Relaxed point defects in Si5O4Se6 (C2221)

Each is one defect in a periodic cell, named by the atoms that it adds and removes. Nearby atoms may have rearranged, and its site needn't be the most stable one. Unless it was free, the lattice is the bulk crystal's, which may come from another functional.

O in place of one Si atom (O17Se24Si19, charge -3, atomic moments summing to 0.6 μB), loosely relaxed in r2SCAN:
60
Lattice="11.8993 0 0 0 -12.1184 0 5.9496 -6.0592 -11.8563" pbc="T T T"
Se 8.939 -15.941 -11.816
Se 12.651 -12.183 -11.828
Se 15.337 -9.535 -11.322
Si 16.641 -13.685 -10.857
Si 10.567 -7.44 -10.667
Si 14.135 -11.222 -10.392
O 11.662 -8.701 -10.356
O 5.675 -14.774 -10.171
O 7.297 -16.528 -9.259
O 13.219 -10.504 -9.278
Se 15.382 -12.696 -9.216
Si 11.954 -9.509 -9.006
Se 9.685 -6.714 -8.858
Si 6.025 -15.644 -8.736
Se 8.54 -12.564 -8.644
O 10.719 -10.465 -8.589
Se 14.418 -6.504 -8.601
O 4.501 -16.279 -8.524
O 6.131 -14.298 -7.755
O 12.383 -8.674 -7.688
O 6.945 -4.593 -7.739
Si 9.788 -11.117 -7.444
Si 3.726 -5.005 -7.401
Si 7.223 -13.413 -6.999
Si 13.234 -7.514 -6.957
Se 8.644 -9.391 -6.521
Se 14.335 -3.438 -6.369
Se 11.233 -12.12 -5.971
Se 5.86 -11.91 -6.004
Se 11.725 -6.145 -5.979
Se 5.213 -6.012 -5.985
Se 8.445 -14.687 -5.529
Se 14.488 -8.683 -5.452
Si 7.39 -10.575 -5.031
Si 13.151 -4.725 -4.932
Si 9.735 -13.084 -4.536
Si 3.791 -7.008 -4.5
O 6.448 -9.449 -4.342
O 12.124 -3.685 -4.226
O 10.636 -13.849 -3.421
O 4.748 -7.717 -3.392
Se 8.568 -11.549 -3.33
Se 2.54 -5.574 -3.256
Se 3.736 -11.977 -2.952
Si 5.977 -8.688 -3
Si 11.899 -2.656 -2.997
O 13.246 -1.846 -2.732
Se 9.381 -5.598 -2.612
O 7.23 -7.775 -2.535
O 5.611 -9.709 -1.838
O 11.509 -3.518 -1.682
Si 2.142 -0.877 -1.631
Si 8.168 -7.097 -1.407
Si 4.579 -10.817 -1.151
Si 10.627 -4.661 -0.948
Se 0.716 -11.55 -0.747
Se 9.41 -8.769 -0.512
Se 3.168 -2.469 -0.308
Se 0.192 -6.116 -0.008
Se 6.064 -0.028 -0.032

Se in place of one Si atom (O16Se25Si19, charge +2), loosely relaxed in r2SCAN:
60
Lattice="11.8993 0 0 0 -12.1184 0 5.9496 -6.0592 -11.8563" pbc="T T T"
Se 12.647 -12.218 -11.779
Se 7.429 -6.861 -11.44
Se 15.325 -9.526 -11.304
Se 9.765 -15.739 -11.03
Si 16.604 -13.611 -10.933
Si 14.138 -11.219 -10.36
Se 10.08 -7.888 -10.424
O 5.695 -14.717 -10.255
Si 8.356 -17.301 -10.18
O 11.684 -8.56 -10.012
O 7.231 -16.594 -9.287
Se 15.414 -12.704 -9.208
O 13.235 -10.504 -9.202
Si 5.976 -15.605 -8.945
Si 12.016 -9.568 -8.744
Se 9.713 -6.389 -8.694
O 4.688 -16.489 -8.567
Se 8.535 -12.638 -8.553
Se 14.446 -6.576 -8.535
O 10.694 -10.429 -8.409
O 6.34 -14.67 -7.687
O 12.377 -8.665 -7.462
Si 3.767 -5.035 -7.399
Si 9.718 -11.147 -7.319
Si 7.226 -13.547 -6.922
Si 13.287 -7.482 -6.804
Se 8.44 -9.467 -6.466
Se 14.378 -3.36 -6.534
Se 5.706 -12.089 -6.028
Se 5.274 -5.882 -5.912
Se 11.093 -12.094 -5.775
Se 11.788 -6.09 -5.8
Se 8.352 -14.772 -5.375
Se 2.688 -8.582 -5.32
Si 7.14 -10.641 -5.028
Si 13.212 -4.525 -4.971
Si 9.569 -13.119 -4.435
Si 3.848 -6.843 -4.434
O 6.205 -9.515 -4.315
O 12.226 -3.434 -4.27
Se 8.302 -11.593 -3.284
O 4.758 -7.557 -3.288
Se 2.601 -5.335 -3.264
O 10.452 -1.735 -3.287
Si 5.923 -8.629 -2.998
Si 11.773 -2.596 -2.97
Se 2.561 -10.855 -2.583
Se 9.326 -5.59 -2.635
O 12.966 -1.56 -2.587
O 7.248 -7.875 -2.512
Se 4.146 -2.082 -2.077
Si 2.221 -12.93 -1.782
O 5.421 -9.621 -1.8
O 11.518 -3.547 -1.7
Si 8.161 -7.108 -1.406
Si 4.302 -10.589 -1.183
Si 10.574 -4.661 -0.969
Se 5.431 -0.567 -0.853
Se 9.428 -8.776 -0.536
Se 0.185 -6.086 -0.053

Se in place of one Si atom (O16Se25Si19, charge +1, atomic moments summing to 0.7 μB), loosely relaxed in r2SCAN:
60
Lattice="11.8993 0 0 0 -12.1184 0 5.9496 -6.0592 -11.8563" pbc="T T T"
Se 12.655 -12.195 -11.789
Se 7.341 -6.811 -11.453
Se 15.339 -9.52 -11.329
Se 9.703 -15.733 -11.041
Si 16.614 -13.585 -10.924
Si 14.142 -11.198 -10.371
Se 9.888 -8.046 -10.338
O 5.703 -14.688 -10.244
Si 8.35 -5.203 -10.154
O 11.583 -8.599 -10.021
O 7.225 -16.577 -9.274
Se 15.415 -12.676 -9.209
O 13.245 -10.471 -9.222
Si 5.98 -15.589 -8.941
Si 11.994 -9.569 -8.764
O 4.672 -16.463 -8.592
Se 14.432 -6.555 -8.57
Se 9.563 -6.47 -8.642
Se 8.537 -12.656 -8.543
O 10.728 -10.49 -8.386
O 6.327 -14.664 -7.67
O 12.372 -8.655 -7.489
Si 3.758 -5.022 -7.429
Si 9.745 -11.19 -7.298
Si 7.226 -13.546 -6.905
Si 13.281 -7.473 -6.836
Se 14.38 -3.356 -6.541
Se 8.496 -9.493 -6.439
Se 5.729 -12.087 -5.997
Se 5.278 -5.876 -5.961
Se 11.138 -12.169 -5.799
Se 11.789 -6.084 -5.822
Se 8.363 -14.773 -5.369
Se 2.701 -8.582 -5.366
Si 7.19 -10.665 -4.993
Si 13.223 -4.534 -4.982
Si 3.86 -6.844 -4.478
Si 9.593 -13.118 -4.426
O 6.246 -9.535 -4.292
O 12.245 -3.442 -4.272
Se 8.369 -11.59 -3.267
O 4.789 -7.544 -3.345
Se 2.623 -5.347 -3.287
O 10.467 -1.756 -3.283
Si 5.931 -8.625 -2.999
Si 11.801 -2.597 -2.972
Se 2.551 -10.85 -2.572
Se 9.335 -5.582 -2.632
O 12.985 -1.561 -2.595
O 7.255 -7.863 -2.512
Se 4.145 -2.04 -2.029
Si 2.228 -12.929 -1.758
O 5.389 -9.56 -1.786
O 11.55 -3.556 -1.706
Si 8.165 -7.094 -1.408
Si 4.307 -10.59 -1.181
Si 10.599 -4.662 -0.977
Se 5.427 -0.486 -0.817
Se 9.432 -8.752 -0.523
Se 0.202 -6.085 -0.059

Si in place of one O atom (O15Se24Si21, charge -2), loosely relaxed in r2SCAN:
60
Lattice="11.8993 0 0 0 -12.1184 0 5.9496 -6.0592 -11.8563" pbc="T T T"
Se 6.782 -6.404 -11.675
Se 12.609 -12.18 -11.622
Se 9.392 -15.797 -11.251
Se 15.292 -9.497 -11.194
Si 10.8 -7.696 -11.116
Si 16.632 -13.604 -10.848
O 11.819 -8.808 -10.44
O 5.729 -14.686 -10.187
Si 14.149 -11.217 -10.248
Si 8.187 -5.344 -10.089
Se 9.721 -6.903 -9.343
Se 15.45 -12.671 -9.128
O 13.251 -10.524 -9.084
Si 11.969 -9.537 -9
Si 5.913 -15.495 -8.726
O 10.653 -10.414 -8.663
Se 8.402 -12.518 -8.646
Se 14.295 -6.368 -8.648
O 4.351 -16.073 -8.531
Si 7.546 -4.741 -8.039
O 12.224 -8.519 -7.779
O 5.928 -14.218 -7.622
Si 9.73 -11.087 -7.502
Si 15.557 -4.914 -7.43
Si 7.13 -13.375 -6.952
Si 13.177 -7.455 -6.997
Se 8.627 -9.341 -6.543
Se 14.309 -3.407 -6.262
Se 5.251 -5.981 -6.2
Se 11.2 -12.123 -6.08
Se 5.864 -11.845 -5.861
Se 11.668 -6.138 -5.933
Se 14.455 -8.696 -5.588
Se 8.418 -14.625 -5.523
Si 7.423 -10.487 -4.993
Si 13.1 -4.726 -4.888
Si 3.757 -6.948 -4.664
Si 9.722 -13.012 -4.568
O 6.524 -9.359 -4.266
O 12.087 -3.685 -4.155
O 10.637 -13.771 -3.457
O 4.709 -7.667 -3.539
Se 8.696 -11.396 -3.341
Se 2.442 -5.68 -3.256
Si 5.902 -8.593 -3
Si 11.812 -2.641 -2.964
Se 3.253 -11.666 -2.683
O 13.144 -1.821 -2.605
Se 9.201 -5.497 -2.525
O 7.081 -7.686 -2.381
O 5.411 -9.612 -1.861
O 11.35 -3.439 -1.64
Si 2.177 -1.127 -1.449
Si 8.069 -7.029 -1.29
Si 4.565 -10.758 -1.054
Si 10.506 -4.599 -0.891
Se 3.583 -2.807 -0.766
Se 9.359 -8.703 -0.456
Se 6.177 -12.238 -0.345
Se 0.138 -6.041 -0.047

Si in place of one O atom (O15Se24Si21, charge -1, atomic moments summing to 0.3 μB), loosely relaxed in r2SCAN:
60
Lattice="11.8993 0 0 0 -12.1184 0 5.9496 -6.0592 -11.8563" pbc="T T T"
Se 6.806 -6.35 -11.697
Se 12.625 -12.187 -11.614
Se 9.487 -15.774 -11.281
Se 15.301 -9.5 -11.171
Si 10.835 -7.74 -11.144
Si 16.631 -13.598 -10.862
O 11.832 -8.849 -10.442
O 5.72 -14.692 -10.189
Si 14.163 -11.229 -10.238
Si 8.302 -5.344 -10.229
Se 9.753 -6.906 -9.391
Se 15.459 -12.689 -9.124
O 13.268 -10.543 -9.065
Si 11.982 -9.565 -8.995
Si 5.898 -15.477 -8.734
O 10.661 -10.431 -8.659
Se 14.288 -6.374 -8.654
Se 8.372 -12.501 -8.637
O 4.401 -16.152 -8.497
Si 7.593 -4.777 -8.149
O 12.223 -8.53 -7.78
O 5.974 -14.246 -7.61
Si 9.732 -11.096 -7.5
Si 15.494 -4.905 -7.402
Si 13.148 -7.442 -7.005
Si 7.111 -13.33 -6.92
Se 8.639 -9.348 -6.539
Se 14.213 -3.351 -6.356
Se 11.182 -12.149 -6.084
Se 5.111 -5.927 -6.017
Se 5.809 -11.808 -5.885
Se 11.639 -6.127 -5.937
Se 14.429 -8.682 -5.576
Se 8.353 -14.596 -5.459
Si 7.404 -10.479 -5.011
Si 13.072 -4.686 -4.931
Si 9.711 -13.01 -4.565
Si 3.713 -7.001 -4.579
O 6.516 -9.335 -4.29
O 12.084 -3.663 -4.151
O 4.67 -7.709 -3.469
O 10.614 -13.765 -3.443
Se 8.648 -11.413 -3.352
Se 2.435 -5.634 -3.295
Si 5.924 -8.601 -2.991
Si 11.799 -2.625 -2.954
Se 3.275 -11.658 -2.66
O 13.126 -1.79 -2.599
Se 9.217 -5.486 -2.519
O 7.089 -7.669 -2.394
O 5.488 -9.65 -1.857
O 11.362 -3.425 -1.625
Si 2.189 -1.124 -1.455
Si 8.079 -7.02 -1.296
Si 4.637 -10.792 -1.06
Si 10.511 -4.588 -0.881
Se 3.562 -2.823 -0.757
Se 9.379 -8.7 -0.479
Se 6.221 -12.286 -0.345
Se 0.146 -6.032 -0.035

Si in place of one Se atom (O16Se23Si21, charge -2), loosely relaxed in r2SCAN:
60
Lattice="11.8993 0 0 0 -12.1184 0 5.9496 -6.0592 -11.8563" pbc="T T T"
Se 6.786 -6.318 -11.689
Se 12.568 -11.966 -11.648
Se 9.358 -15.65 -11.306
Se 15.424 -9.476 -11.314
Si 16.466 -13.611 -10.892
Si 10.644 -7.517 -10.74
Si 14.152 -11.046 -10.269
O 5.528 -14.725 -10.215
O 11.762 -8.641 -10.248
Si 8.295 -5.285 -10.194
O 7.275 -16.476 -9.285
Se 15.377 -12.607 -9.162
O 13.365 -10.28 -9.076
Si 6.022 -15.566 -8.918
Si 9.343 -6.903 -8.889
Si 12.046 -9.345 -8.824
Se 8.624 -12.508 -8.608
O 10.824 -10.367 -8.473
Se 14.292 -6.28 -8.539
O 4.804 -4.36 -8.424
O 6.419 -14.527 -7.737
O 12.211 -8.309 -7.63
Si 9.873 -11.063 -7.371
Se 10.759 -5.665 -7.383
Si 3.788 -5.013 -7.337
Si 7.379 -13.474 -6.967
Si 12.731 -6.857 -6.895
Se 8.631 -9.427 -6.39
Se 14.638 -3.307 -6.299
Se 5.926 -12.069 -5.919
Se 11.319 -12.09 -5.939
Se 5.137 -6.229 -5.94
Se 8.612 -14.734 -5.528
Se 13.927 -8.392 -5.405
Si 13.246 -4.787 -5.154
Si 7.417 -10.66 -4.919
Si 9.857 -13.109 -4.533
Si 3.589 -7.094 -4.477
O 12.243 -3.7 -4.365
O 6.501 -9.553 -4.168
O 4.516 -7.983 -3.461
O 10.771 -13.872 -3.436
Se 8.636 -11.665 -3.272
Se 2.6 -5.467 -3.283
Si 11.971 -2.783 -3.069
Si 5.848 -8.712 -2.951
Se 3.355 -11.736 -2.566
Se 9.165 -5.568 -2.6
O 1.344 -1.931 -2.553
O 6.923 -7.622 -2.419
O 11.488 -3.675 -1.809
O 5.524 -9.685 -1.721
Si 2.224 -1.197 -1.377
Si 7.924 -6.973 -1.323
Si 10.536 -4.701 -1.007
Si 4.628 -10.788 -0.919
Se 9.116 -8.701 -0.425
Se 3.55 -2.767 -0.445
Se 0.082 -6.215 -0.132
Se 6.154 -0.062 -0.034

Si in place of one Se atom (O16Se23Si21, charge -1, atomic moments summing to 0.4 μB), loosely relaxed in r2SCAN:
60
Lattice="11.8993 0 0 0 -12.1184 0 5.9496 -6.0592 -11.8563" pbc="T T T"
Se 6.777 -6.33 -11.678
Se 12.575 -11.983 -11.602
Se 9.367 -15.634 -11.338
Se 15.424 -9.493 -11.277
Si 16.463 -13.621 -10.898
Si 10.755 -7.6 -10.832
Si 8.222 -17.308 -10.261
O 11.82 -8.702 -10.259
O 5.528 -14.741 -10.227
Si 14.173 -11.075 -10.234
O 7.246 -16.47 -9.262
Se 15.398 -12.639 -9.145
Si 9.559 -6.666 -9.054
O 13.397 -10.315 -9.024
Si 5.987 -15.543 -8.9
Si 12.081 -9.382 -8.809
Se 8.614 -12.498 -8.612
O 10.827 -10.365 -8.479
Se 14.249 -6.245 -8.542
O 4.777 -4.345 -8.405
O 6.395 -14.504 -7.73
O 12.207 -8.303 -7.646
Si 9.89 -11.08 -7.372
Se 10.69 -5.719 -7.32
Si 3.762 -4.998 -7.316
Si 7.362 -13.45 -6.966
Si 12.78 -6.903 -6.866
Se 8.698 -9.409 -6.384
Se 14.588 -3.307 -6.284
Se 11.33 -12.125 -5.954
Se 5.931 -12.005 -5.946
Se 5.125 -6.228 -5.947
Se 8.572 -14.716 -5.513
Se 13.929 -8.431 -5.403
Si 13.234 -4.794 -5.121
Si 7.432 -10.624 -4.935
Si 9.851 -13.107 -4.534
Si 3.585 -7.102 -4.48
O 12.222 -3.714 -4.343
O 6.521 -9.515 -4.183
O 4.505 -7.992 -3.463
O 10.761 -13.868 -3.429
Se 8.644 -11.634 -3.29
Se 2.573 -5.5 -3.267
Si 11.945 -2.789 -3.052
Si 5.849 -8.704 -2.958
Se 3.356 -11.773 -2.593
Se 9.136 -5.553 -2.578
O 1.331 -1.948 -2.53
O 6.898 -7.613 -2.394
O 11.47 -3.669 -1.786
O 5.521 -9.711 -1.748
Si 2.223 -1.204 -1.382
Si 7.912 -6.971 -1.305
Si 4.618 -10.808 -0.962
Si 10.519 -4.705 -0.991
Se 9.117 -8.702 -0.435
Se 3.545 -2.793 -0.436
Se 0.07 -6.222 -0.137
Se 6.177 -0.061 -0.056
